Tetragonal WCu8 from first principles

This crystal was built from WNi8 (I4/mmm; itself a constructed crystal) by replacing Ni by Cu.

r2SCAN: meta-GGA DFT, gave the structure
HSE06: hybrid DFT, relaxed for itself
PBEsol: plane-wave DFT, relaxed for itself
PET-OMat-S: machine-learned potential, relaxed for itself

Computing times, on virtual CPUs of a shared AMD EPYC server
Method | k-points | One run
r2SCAN | 10×10×10 | 85 s on 1 CPU
PBEsol | 10×10×10 | 63 s on 1 CPU
r2SCAN+rVV10 | 10×10×10 | 50 s on 1 CPU
HSE06 | 10×10×10 | 51 s on 16 CPUs
HSE12 | 10×10×10 | 56 s on 16 CPUs
PET-OMat-S | n/a | under 1 s on 1 CPU
One run is the wall time to compute the 9-atom cell from scratch, at fixed geometry with those k-points, plus any analysis of its bands, orbitals and charges, which differs between methods.

The cell's proportions changed by 62% as it relaxed. A machine-learned potential finds that this structure, once disturbed, distorts and gains at least 39 meV per atom. HSE06 tends to make a metal's bands too wide and its moments too large, so a GGA is often nearer to measurement. The density of states is a broadened average over interpolated bands, and can be 20% or more from the value at the Fermi level itself.

The crystal is tetragonal (I4/mmm). Its primitive cell in extended XYZ format, in Å:
9
Lattice="-4.5312 1.3252 -4.5312 4.5312 1.3252 4.5312 4.5312 -1.3252 -4.5312" pbc="T T T"
Cu 2.972 0 -2.972
Cu 1.559 1.325 -1.559
Cu 1.559 1.325 1.559
Cu -1.559 1.325 -1.559
Cu 3.021 0 0
Cu 6.042 0 0
Cu 0 0 -3.021
Cu 0 0 -6.042
W 0 0 0

At 0 K, r2SCAN finds a vibration that is very soft or unstable. In r2SCAN it is unstable against its elements.

Property | r2SCAN | HSE06 | PBEsol | PET-OMat-S
Formation energy (eV/atom) | 0.209 | 0.247 | 0.195 | 0.198
Volume per atom (Å³) | 12.09 | 12.54 | 11.96 | 12.47
Density of states at E_F (states/eV per atom) | 0.44 | 0.35 | 0.46 | n/a
Highest phonon at Γ (cm⁻¹) | n/a | n/a | 274 | 259

It has no band gap in r2SCAN, and the states at the Fermi level are mainly W d and Cu d. It has none in HSE06 or HSE12 either.